Relaxed structures from a DFT study of these cases:
- W on Ga's site near the interface of amorphous Al2O3 on amorphous InGaZnO4
- W on Ga's site with added H near the interface of amorphous Al2O3 on amorphous InGaZnO4

They can include metastable forms and reference structures, such as a clean host or a free molecule. Learned potentials proposed many of the starting structures, and made any amorphous part.

A periodic cell (Al52Ga19In20O158WZn20, charge +2, net moment 1 μB), relaxed in r2SCAN:
270
Lattice="11 0 0 0 11 0 0 0 25.6374" pbc="T T T"
O 7.58 9.48 0.217
Ga 8.308 3.742 0.301
O 0.282 9.919 0.252
In 2.588 3.937 0.505
O 5.703 7.183 0.643
Zn 6.973 0.251 0.698
Zn 3.565 0.515 0.686
Ga 5.71 5.299 1.046
In 9.414 9.088 1.035
O 8.994 5.312 1.079
In 10.961 6.146 1.147
In 3.588 7.507 1.086
O 1.403 7.719 1.141
O 5.862 3.227 1.165
O 3.86 5.367 1.357
O 9.087 2.648 1.6
Zn 10.982 2.902 1.636
O 3.111 2.175 1.665
O 3.319 9.841 1.67
O 0.428 0.981 1.754
Zn 1.447 9.631 1.853
O 0.947 4.471 2.159
O 5.803 0.265 2.362
O 8.766 10.622 2.429
Ga 5.738 2.098 2.537
O 9.613 7.547 2.524
O 6.417 5.56 2.838
Zn 8.465 5.803 2.922
Ga 10.336 0.325 3.057
O 4.302 7.706 3.087
Ga 2.81 2 3.448
Zn 8.799 2.891 3.478
O 0.351 9.74 3.486
In 4.232 9.891 3.557
O 1.009 6.728 3.693
O 7.113 2.099 3.796
O 4.565 2.702 3.874
Zn 4.95 4.706 3.853
Ga 1.311 4.893 3.938
Ga 10.686 7.99 3.964
In 7.344 10.905 4.085
O 9.402 4.534 4.233
Zn 2.841 7.126 4.199
In 6.062 7.324 4.237
O 2.896 0.411 4.359
O 1.629 3.034 4.361
O 10.076 1.485 4.467
O 3.203 5.212 4.546
O 5.999 9.38 4.503
O 7.947 6.894 4.996
Zn 1.507 10.137 5.04
O 2.896 8.815 5.106
Ga 5.749 2.433 5.402
O 6.228 4.231 5.45
O 8.717 10.066 5.469
Zn 0.053 3.005 5.578
O 10.665 8.182 5.774
O 6.546 0.889 5.894
O 0.831 4.939 5.874
In 8.352 4.994 5.951
O 5.095 6.84 6.098
In 2.742 4.053 6.305
In 9.736 0.576 6.427
O 4.157 2.432 6.559
In 8.649 8.244 6.569
Zn 0.321 6.577 6.704
Zn 2.728 0.925 6.843
O 0.785 10.763 6.75
In 3.836 8.249 6.884
O 9.659 2.721 6.981
O 1.471 2.537 7.108
Zn 5.674 5.284 7.058
O 4.146 10.372 7.201
O 9.45 6.311 7.337
O 1.726 7.694 7.64
In 6.345 10.809 7.598
O 7.357 4.588 7.839
O 7.044 8.824 7.844
Ga 0.759 9.293 7.895
O 4.041 4.625 8.017
O 8.401 0.473 8.084
In 8.046 2.627 8.45
Ga 4.366 2.608 8.469
O 6.066 1.884 8.587
In 0.217 3.058 8.705
O 10.097 9.052 8.698
O 3.225 1.151 8.956
Zn 8.673 5.586 8.973
O 4.18 8.271 8.998
Ga 3.794 10.224 9.053
O 1.935 9.761 9.374
O 10.868 1.208 9.617
O 9.436 3.855 9.614
Zn 2.197 7.666 9.628
In 6.285 8.173 9.667
Ga 4.297 5.189 9.793
O 5.513 10.468 9.803
In 9.315 10.888 9.888
Zn 1.59 0.584 10.005
O 1.67 3.888 9.987
O 5.86 6.101 10.022
O 8.31 7.055 10.218
O 4.466 3.367 10.27
Ga 9.954 7.925 10.271
O 0.47 6.93 10.427
Zn 6.107 1.381 10.5
O 8.057 1.52 10.552
O 3.121 6.283 10.74
Ga 2.869 2.98 11.16
O 9.709 9.43 11.353
Zn 7.122 5.816 11.463
O 2.26 1.335 11.649
In 9.162 2.874 11.617
In 1.077 5.24 11.561
O 6.427 8.922 11.792
Zn 5.004 10.332 11.848
O 3.567 9.07 11.892
Ga 3.971 7.188 12.105
O 5.285 1.156 12.216
O 10.932 3.501 12.309
O 8.073 4.517 12.368
O 2.822 4.209 12.504
O 10.333 0.712 12.84
O 5.659 6.721 12.76
Ga 1.099 1.284 13.058
Ga 10.355 9.799 13.054
O 0.631 8.449 13.368
Ga 2.422 9.127 13.379
O 8.222 7.753 13.533
W 6.59 8.251 13.541
O 0.505 5.602 13.556
O 2.975 7.226 13.607
Ga 5.998 1.933 13.676
O 7.856 2.138 13.717
O 5.839 3.752 13.91
Zn 3.993 4.341 13.933
O 1.71 10.772 13.947
Al 7.731 4.047 14.045
Al 0.055 3.982 14.096
O 6.387 9.966 14.221
O 1.028 2.51 14.35
Al 0.708 7.029 14.495
O 9.5 9.986 14.653
O 9.426 3.776 14.849
In 9.319 1.094 14.892
O 7.455 5.525 15.064
O 3.225 9.197 15.131
O 5.787 7.593 15.257
O 5.348 1.384 15.366
O 4.113 5.703 15.422
Al 3.544 7.451 15.429
O 10.249 7.213 15.47
O 3.139 3.429 15.744
Al 2.064 10.407 15.743
O 1.885 6.745 15.783
Al 6.216 10.88 15.758
Al 5.83 5.711 15.874
O 0.682 4.247 16.042
Al 8.724 6.455 15.98
Al 9.895 8.914 15.997
Al 1.397 2.495 16.109
Al 2.381 5.054 16.164
O 7.832 0.327 16.273
O 2.305 1.018 16.322
Al 4.635 2.715 16.432
O 8.282 8.179 16.422
O 0.529 9.621 16.366
O 10.563 1.883 16.485
Al 9.816 3.577 16.703
O 5.775 4.069 16.738
O 5.561 9.684 16.842
Al 6.617 8.204 16.995
O 8.957 5.156 17.185
O 8.099 2.811 17.255
O 3.911 7.623 17.321
O 6.624 6.372 17.411
Al 7.3 4.341 17.622
O 2.756 10.141 17.657
Al 7.906 1.163 17.834
O 4.308 1.933 17.946
O 2.518 5.18 17.908
Al 4.203 9.258 17.884
O 1.562 2.595 18.056
Al 0.984 9.565 18.107
Al 2.647 1.047 18.177
Al 2.726 6.845 18.415
O 10.338 3.512 18.515
O 1.393 7.943 18.614
O 10.222 9.097 18.612
O 6.484 0.521 18.657
Al 10.905 1.787 18.679
Al 1.162 4.29 18.729
O 0.916 0.214 18.82
O 9.348 0.814 18.779
O 6.797 8.487 18.759
O 0.138 5.743 18.927
Al 7.229 6.766 19.196
O 7.495 4.731 19.338
Al 9.474 5.045 19.258
Al 10.707 7.437 19.326
O 8.963 6.822 19.378
Al 5.127 1.496 19.502
O 4.567 9.313 19.651
Al 9.485 10.297 19.688
Al 6.394 9.949 19.833
O 3.358 0.861 19.897
O 3.481 6.713 19.998
O 1.901 4.229 20.398
O 5.967 6.368 20.379
O 0.48 1.919 20.45
O 6.011 2.783 20.465
O 8.001 10.196 20.544
Al 0.997 0.197 20.735
Al 6.168 4.601 20.81
Al 4.869 7.741 20.787
O 5.577 0.332 20.899
O 2.072 9.751 20.855
O 9.8 4.686 20.972
O 0.122 7.464 21.049
Al 3.77 10.44 20.981
Al 2.974 5.458 21.122
O 10.462 10.383 21.103
Al 1.317 2.977 21.524
O 6.228 8.767 21.475
O 4.406 4.55 21.659
Al 6.621 1.64 21.836
Al 1.677 8.173 21.801
Al 0.083 5.768 21.857
O 3.631 8.273 22.023
O 1.852 6.283 22.202
Al 7.611 9.61 22.168
O 8.283 2.328 22.26
O 7.208 4.841 22.31
Al 8.887 4.178 22.412
O 1.019 0.49 22.542
O 2.719 2.444 22.523
O 0.466 3.974 22.665
O 3.883 10.925 22.781
Al 4.165 3.353 22.939
Al 10.627 10.25 22.891
O 7.007 0.098 23.03
O 9.087 9.075 23.006
O 5.626 2.376 23.142
O 9.8 5.922 23.119
Al 2.489 0.846 23.33
O 0.796 8.879 23.293
O 5.04 6.447 23.579
Al 4.16 7.918 23.65
Al 6.594 5.763 23.702
Al 9.295 7.455 23.771
Al 5.367 10.833 23.763
Al 8.718 1.709 23.881
O 10.02 0.531 24.203
O 9.333 3.526 24.215
O 7.593 7.167 24.193
O 5.375 9.126 24.258
Al 0.115 3.94 24.353
O 4.08 3.475 24.703
O 2.85 8.061 24.788
O 2.161 0.521 24.986
Al 5.729 2.632 25.027
Al 1.063 8.405 25.023
O 6.71 4.612 25.09
O 7.515 1.947 25.187
O 1.024 5.158 25.216
O 10.289 7.665 25.231
Al 6.57 8.221 25.201
O 5.212 0.805 25.255
O 0.616 2.582 25.36
Al 0.459 0.75 25.517

A periodic cell (Al52Ga19In20O158WZn20, charge -1), relaxed in r2SCAN:
270
Lattice="11 0 0 0 11 0 0 0 25.6374" pbc="T T T"
O 7.594 9.478 0.219
O 0.311 9.917 0.228
Ga 8.309 3.779 0.321
In 2.578 3.962 0.469
O 5.707 7.172 0.648
Zn 6.977 0.258 0.706
Zn 3.58 0.561 0.711
Ga 5.694 5.29 1.091
O 8.931 5.371 1.108
In 3.573 7.511 1.119
O 1.392 7.722 1.134
In 9.435 9.102 1.059
O 5.867 3.243 1.172
In 10.93 6.156 1.171
O 3.84 5.384 1.298
O 3.061 2.235 1.628
O 9.13 2.701 1.589
O 3.365 9.811 1.587
O 0.415 0.976 1.729
Zn 0.039 2.906 1.657
Zn 1.487 9.652 1.857
O 0.926 4.529 2.177
O 5.813 0.342 2.319
O 8.808 10.635 2.417
O 9.668 7.562 2.549
Ga 5.827 2.16 2.602
O 6.373 5.546 2.878
Zn 8.438 5.85 3
Ga 10.378 0.313 3.088
O 4.231 7.686 3.126
Ga 2.816 2.079 3.434
Zn 8.88 2.905 3.494
O 0.423 9.756 3.509
In 4.271 9.899 3.504
O 7.207 2.106 3.821
O 1.097 6.783 3.753
O 4.573 2.733 3.864
Zn 4.962 4.721 4.024
Ga 1.35 4.931 3.974
Ga 10.751 8.016 3.994
O 2.872 0.386 4.075
In 7.355 10.946 4.091
O 1.567 3.054 4.317
O 9.359 4.573 4.27
In 6.002 7.306 4.292
O 6.091 9.338 4.258
Zn 2.891 7.179 4.446
O 10.103 1.487 4.465
O 3.187 5.219 4.627
O 7.898 6.882 5.005
Zn 1.629 10.262 5.077
O 3.029 8.938 5.216
O 8.73 10.103 5.439
Ga 5.578 2.449 5.534
Zn 0.056 3.028 5.628
O 6.153 4.219 5.561
O 6.142 0.747 5.713
O 10.619 8.181 5.786
O 0.808 4.981 5.902
In 8.276 4.977 5.994
O 4.974 6.889 6.125
In 9.707 0.594 6.47
In 2.688 4.188 6.493
O 3.977 2.477 6.57
In 8.6 8.293 6.596
O 0.751 10.793 6.738
Zn 0.248 6.603 6.781
O 9.613 2.7 6.953
O 1.364 2.566 7.147
In 3.938 8.418 7.071
Zn 2.587 1.031 7.232
Zn 5.683 5.554 7.394
O 9.364 6.341 7.358
O 3.953 10.566 7.471
O 1.756 7.734 7.619
O 6.795 8.902 7.626
In 6.162 10.947 7.612
O 7.383 4.558 7.851
Ga 0.733 9.298 7.863
O 8.233 0.52 7.976
O 3.999 4.67 8.1
O 5.997 1.968 8.394
In 8.008 2.628 8.497
Ga 4.369 2.813 8.473
O 10.05 8.938 8.549
In 0.151 2.877 8.825
Zn 8.61 5.594 9.047
O 3.196 1.473 9.227
O 4.171 8.511 9.169
O 5.917 6.329 9.276
O 1.79 9.857 9.377
Ga 3.654 10.409 9.4
O 9.43 3.851 9.587
Zn 2.227 7.699 9.614
O 10.395 1.125 9.749
In 6.468 8.379 9.686
O 1.647 3.854 9.861
In 8.625 10.735 9.972
Ga 4.613 5.32 10.127
O 5.381 10.725 10.06
Ga 10.038 7.994 10.217
O 4.612 3.418 10.316
O 8.406 7.068 10.339
O 0.506 6.927 10.395
Zn 0.743 0.011 10.534
O 7.767 1.716 10.538
Zn 5.827 1.661 10.59
O 3.157 6.405 10.72
Ga 2.795 2.728 10.871
O 10.366 9.559 11.308
O 1.896 1.228 11.546
In 9.242 2.757 11.536
In 1.274 5.258 11.482
Zn 7.307 6.126 11.827
O 3.416 9.31 11.805
O 5.329 5.837 11.888
Ga 4.274 7.496 11.914
O 10.947 3.669 12.147
O 5.961 8.493 12.08
Zn 5.121 10.385 12.162
O 2.8 3.964 12.322
O 8.164 4.484 12.315
O 5.095 1.337 12.384
O 10.134 1.1 12.882
Ga 0.994 1.282 13.112
Ga 10.228 9.319 13.119
Zn 4.203 4.818 13.218
O 8.637 8.132 13.223
Ga 2.419 9.063 13.344
O 3.359 7.296 13.491
O 0.694 8.253 13.558
O 0.706 5.546 13.687
Ga 5.894 2.139 13.764
O 7.734 2.236 13.872
Al 0.066 3.951 13.874
W 6.973 8.221 13.86
O 1.561 10.713 13.916
Al 7.907 4.069 13.982
O 6.274 10.037 14.009
O 5.88 4.01 14.078
O 1.059 2.586 14.369
Al 0.655 6.915 14.725
O 9.671 10.044 14.686
In 9.303 1.134 14.847
O 9.549 3.794 14.825
O 7.583 5.647 14.906
O 3.184 9.182 15.129
O 5.742 7.498 15.213
O 4.111 5.614 15.282
Al 3.683 7.429 15.309
O 5.351 1.407 15.411
Al 5.838 5.332 15.46
Al 6.224 10.856 15.617
O 10.207 7.197 15.72
Al 1.992 10.383 15.652
O 2.017 6.734 15.798
O 3.115 3.342 15.887
Al 1.445 2.483 16.135
Al 2.522 5.006 16.128
O 8.088 8.268 16.096
Al 9.879 8.961 16.078
O 7.836 0.264 16.216
Al 8.6 6.464 16.161
O 2.279 0.944 16.326
O 0.756 4.226 16.406
O 0.554 9.584 16.393
O 10.588 1.85 16.478
Al 4.616 2.677 16.478
Al 9.917 3.552 16.689
O 5.795 4.036 16.746
O 5.562 9.688 16.752
Al 6.473 8.104 16.919
O 8.099 2.753 17.232
O 8.989 5.057 17.178
O 6.886 6.329 17.318
O 4.068 7.616 17.31
Al 7.324 4.29 17.614
O 2.782 10.119 17.735
Al 7.909 1.101 17.776
Al 4.249 9.279 17.85
O 2.66 5.175 17.899
O 4.319 1.875 17.986
O 1.58 2.491 18.123
Al 1.044 9.528 18.097
Al 2.659 0.986 18.188
Al 2.817 6.845 18.349
O 10.325 3.44 18.546
Al 1.185 4.274 18.515
O 10.2 9.031 18.511
O 1.431 7.895 18.576
O 6.504 0.469 18.654
O 9.347 0.752 18.744
Al 10.913 1.742 18.689
O 6.8 8.447 18.673
O 0.886 0.14 18.856
O 0.149 5.697 18.851
Al 7.264 6.736 19.134
Al 9.505 4.979 19.225
O 7.508 4.681 19.333
O 8.995 6.779 19.313
Al 10.745 7.375 19.254
Al 5.144 1.44 19.516
O 4.609 9.291 19.635
Al 9.52 10.243 19.647
Al 6.424 9.911 19.788
O 3.362 0.809 19.935
O 3.5 6.728 19.98
O 1.877 4.226 20.313
O 5.986 6.341 20.31
O 0.462 1.859 20.486
O 6.022 2.748 20.462
O 8.034 10.117 20.506
Al 1.01 0.149 20.74
Al 6.184 4.577 20.775
Al 4.894 7.711 20.766
O 2.08 9.695 20.842
O 5.614 0.29 20.901
O 9.799 4.681 20.96
Al 2.967 5.429 21.037
O 0.139 7.428 20.987
Al 3.782 10.374 20.989
O 10.474 10.318 21.087
Al 1.321 2.99 21.455
O 6.263 8.712 21.455
O 4.402 4.529 21.606
Al 6.63 1.617 21.837
Al 0.093 5.751 21.823
Al 1.685 8.133 21.774
O 3.667 8.283 22.01
Al 7.62 9.589 22.145
O 1.874 6.261 22.156
O 8.289 2.319 22.262
O 7.207 4.84 22.291
Al 8.884 4.176 22.397
O 2.711 2.433 22.485
O 1.042 0.402 22.551
O 0.487 3.972 22.639
O 3.896 10.914 22.779
Al 4.165 3.342 22.904
Al 10.634 10.21 22.885
O 7.012 0.072 23.017
O 9.087 9.06 23.004
O 5.634 2.376 23.126
O 9.816 5.93 23.096
Al 2.499 0.842 23.318
O 0.782 8.809 23.276
O 5.044 6.431 23.538
Al 4.17 7.903 23.646
Al 6.592 5.75 23.698
Al 9.299 7.446 23.777
Al 5.375 10.819 23.768
Al 8.737 1.724 23.892
O 10.029 0.529 24.186
O 9.334 3.546 24.2
O 7.594 7.152 24.194
Al 0.117 3.944 24.329
O 5.389 9.109 24.257
O 4.079 3.478 24.667
O 2.853 8.029 24.775
O 2.182 0.551 24.981
Al 5.737 2.648 25.023
Al 1.07 8.384 25.025
O 6.704 4.595 25.075
O 5.216 0.817 25.234
O 7.526 1.953 25.187
O 0.991 5.172 25.208
O 10.274 7.667 25.242
Al 6.583 8.212 25.218
O 0.61 2.589 25.337
Al 0.473 0.752 25.51

A periodic cell (Al52Ga19In20O158WZn20, charge +2, net moment 1 μB), relaxed in r2SCAN:
270
Lattice="11 0 0 0 11 0 0 0 25.6374" pbc="T T T"
O 7.567 9.492 0.232
Ga 8.306 3.763 0.312
O 0.276 9.929 0.251
In 2.58 3.958 0.513
Zn 6.966 0.269 0.707
Zn 3.555 0.551 0.696
O 5.698 7.196 0.662
In 9.407 9.103 1.043
Ga 5.697 5.311 1.07
O 8.976 5.34 1.093
In 3.58 7.522 1.094
O 5.852 3.25 1.173
In 10.952 6.155 1.172
O 1.397 7.734 1.159
O 3.845 5.39 1.358
O 9.096 2.674 1.609
Zn 10.997 2.915 1.645
O 3.103 2.205 1.68
O 3.32 9.862 1.665
O 0.421 0.988 1.752
Zn 1.445 9.657 1.852
O 0.936 4.494 2.193
O 5.815 0.309 2.383
O 8.763 10.644 2.432
O 9.623 7.571 2.538
Ga 5.756 2.145 2.565
O 6.394 5.585 2.863
Zn 8.441 5.84 2.933
Ga 10.335 0.339 3.063
O 4.284 7.728 3.103
Ga 2.835 2.041 3.471
Zn 8.837 2.921 3.493
O 0.361 9.76 3.5
In 4.233 9.915 3.55
O 1.004 6.73 3.742
O 7.13 2.157 3.816
O 4.582 2.734 3.9
Zn 4.951 4.745 3.932
Ga 1.309 4.891 3.99
Ga 10.698 8.012 3.979
In 7.341 10.95 4.092
O 9.371 4.584 4.249
Zn 2.833 7.143 4.233
O 2.917 0.434 4.342
In 6.029 7.356 4.271
O 1.616 3.036 4.367
O 10.081 1.5 4.472
O 5.992 9.424 4.513
O 3.185 5.224 4.593
O 7.926 6.935 4.981
Zn 1.53 10.199 5.042
O 2.895 8.85 5.12
O 8.732 10.069 5.426
Ga 5.776 2.493 5.451
O 6.173 4.313 5.515
Zn 0.138 2.955 5.655
O 10.649 8.174 5.792
O 6.648 0.971 5.934
O 0.845 4.92 5.943
In 8.284 5.032 5.935
O 5.066 6.852 6.115
In 9.731 0.557 6.42
In 2.804 4.105 6.407
In 8.641 8.264 6.55
O 4.207 2.423 6.585
Zn 0.265 6.558 6.728
O 0.755 10.764 6.736
Zn 2.815 0.962 6.908
In 3.833 8.281 6.894
O 9.778 2.624 7.05
O 1.554 2.528 7.155
O 4.179 10.409 7.224
Zn 5.68 5.385 7.291
O 9.373 6.347 7.367
O 1.71 7.695 7.614
In 6.356 10.867 7.615
O 7.462 4.425 7.775
O 7.043 8.884 7.77
Ga 0.749 9.296 7.875
O 8.447 0.428 8.116
O 4.024 4.55 8.116
In 8.118 2.566 8.486
Ga 4.421 2.684 8.528
O 6.098 1.865 8.639
In 0.264 3.039 8.747
O 10.103 9.048 8.721
O 3.321 1.166 9.037
Zn 8.566 5.557 8.997
O 4.179 8.331 8.999
Ga 3.831 10.235 9.089
O 5.96 6.116 9.194
O 1.935 9.793 9.297
In 6.294 8.137 9.539
O 9.472 3.852 9.643
Zn 2.18 7.641 9.579
O 10.928 1.213 9.708
O 5.595 10.398 9.871
In 9.389 10.882 9.925
Zn 1.665 0.571 10.049
O 1.695 3.86 10.017
Ga 4.59 5.263 10.076
O 8.288 7.095 10.26
Ga 9.978 7.93 10.306
O 4.575 3.388 10.366
O 0.452 6.887 10.399
Zn 6.152 1.36 10.545
O 8.099 1.493 10.56
O 3.149 6.363 10.664
Ga 2.936 3.007 11.184
O 9.833 9.449 11.39
In 9.23 2.834 11.632
In 1.18 5.261 11.561
O 2.312 1.357 11.688
O 3.314 9.226 11.704
Zn 7.407 6.077 11.807
O 5.398 5.92 11.863
Ga 4.185 7.418 11.873
Zn 4.807 10.393 11.872
O 5.867 8.594 11.973
O 5.283 1.16 12.233
O 0.055 3.369 12.324
O 8.18 4.466 12.398
O 2.825 4.227 12.542
O 10.216 0.811 12.789
Ga 0.972 1.46 12.927
Ga 10.567 9.895 13.083
O 8.015 7.482 13.227
Ga 2.385 9.046 13.304
Zn 4.39 4.875 13.385
O 0.649 8.307 13.354
O 0.406 5.566 13.506
O 3.376 7.324 13.487
Ga 5.95 1.95 13.713
W 6.609 8.418 13.729
O 7.808 2.104 13.772
O 1.385 10.691 13.791
O 5.88 3.772 13.945
Al 0.069 3.946 14.121
Al 7.753 3.996 14.052
O 6.37 10.179 14.21
O 1 2.454 14.4
Al 0.577 6.953 14.506
O 9.48 9.955 14.56
In 9.3 1.084 14.892
O 9.426 3.73 14.858
O 7.425 5.493 15.072
O 3.105 9.23 15.066
O 5.743 7.619 15.232
O 4.152 5.678 15.348
Al 3.588 7.464 15.332
O 5.337 1.425 15.415
O 10.173 7.185 15.522
O 1.931 6.705 15.582
Al 1.898 10.409 15.613
O 3.078 3.381 15.849
Al 6.209 10.949 15.83
Al 5.816 5.613 15.906
Al 9.819 8.921 15.942
O 0.658 4.254 16.022
Al 8.636 6.431 16.025
Al 1.424 2.49 16.128
Al 2.434 5.027 16.067
O 7.862 0.27 16.317
O 2.242 0.95 16.291
O 8.164 8.214 16.269
O 0.442 9.617 16.347
O 10.544 1.857 16.515
Al 4.581 2.723 16.454
Al 9.823 3.555 16.698
O 5.749 4.047 16.826
O 5.523 9.69 16.831
Al 6.566 8.214 17.016
O 8.921 5.119 17.197
O 8.093 2.767 17.264
O 3.893 7.633 17.261
O 6.625 6.395 17.383
Al 7.299 4.264 17.665
O 2.709 10.122 17.692
O 2.492 5.208 17.831
Al 7.916 1.132 17.863
O 4.277 1.875 17.946
Al 4.159 9.264 17.873
O 1.551 2.568 18.058
Al 0.952 9.561 18.084
Al 2.618 0.995 18.165
Al 2.717 6.849 18.373
O 10.334 3.506 18.513
O 1.362 7.925 18.554
O 10.193 9.087 18.617
O 6.468 0.505 18.654
Al 10.895 1.778 18.679
Al 1.172 4.289 18.685
O 0.88 0.198 18.827
O 9.337 0.814 18.827
O 6.811 8.488 18.757
O 0.135 5.731 18.929
Al 7.221 6.753 19.192
Al 9.478 5.031 19.255
O 8.956 6.807 19.341
Al 10.699 7.428 19.307
O 7.478 4.724 19.354
Al 5.095 1.479 19.506
O 4.562 9.301 19.638
Al 9.48 10.287 19.709
Al 6.384 9.944 19.837
O 3.323 0.841 19.912
O 3.466 6.718 19.964
O 1.909 4.225 20.363
O 5.95 6.366 20.365
O 0.473 1.914 20.458
O 5.985 2.777 20.463
O 7.989 10.192 20.555
Al 0.992 0.192 20.737
Al 6.145 4.599 20.817
Al 4.854 7.74 20.776
O 5.559 0.324 20.899
O 2.057 9.732 20.856
O 9.781 4.689 20.976
O 0.105 7.464 21.033
Al 3.752 10.423 20.986
Al 2.96 5.464 21.094
O 10.457 10.376 21.118
Al 1.317 2.988 21.506
O 6.217 8.759 21.473
O 4.39 4.563 21.658
Al 6.601 1.638 21.842
Al 0.067 5.773 21.85
Al 1.656 8.169 21.798
O 3.624 8.265 22.019
O 1.841 6.285 22.18
Al 7.594 9.61 22.178
O 8.263 2.335 22.268
O 7.189 4.851 22.314
Al 8.866 4.184 22.414
O 2.711 2.45 22.52
O 1.018 0.475 22.55
O 0.474 3.989 22.657
O 3.872 10.922 22.788
Al 4.151 3.367 22.943
Al 10.619 10.25 22.901
O 6.984 0.1 23.033
O 9.071 9.082 23.021
O 5.613 2.389 23.146
O 9.793 5.933 23.121
Al 2.483 0.854 23.332
O 0.776 8.863 23.297
O 5.027 6.449 23.597
Al 6.583 5.77 23.714
Al 4.149 7.92 23.652
Al 9.288 7.462 23.783
Al 5.351 10.836 23.777
Al 8.713 1.726 23.889
O 10.012 0.543 24.207
O 9.328 3.54 24.214
O 7.583 7.174 24.204
Al 0.113 3.955 24.347
O 5.364 9.128 24.266
O 4.069 3.487 24.708
O 2.839 8.065 24.792
O 2.156 0.541 24.992
Al 5.723 2.65 25.033
Al 1.052 8.406 25.032
O 6.705 4.621 25.1
O 7.51 1.963 25.197
O 1.009 5.171 25.23
O 10.277 7.671 25.248
Al 6.562 8.229 25.213
O 5.206 0.819 25.264
O 0.608 2.598 25.36
Al 0.451 0.764 25.516
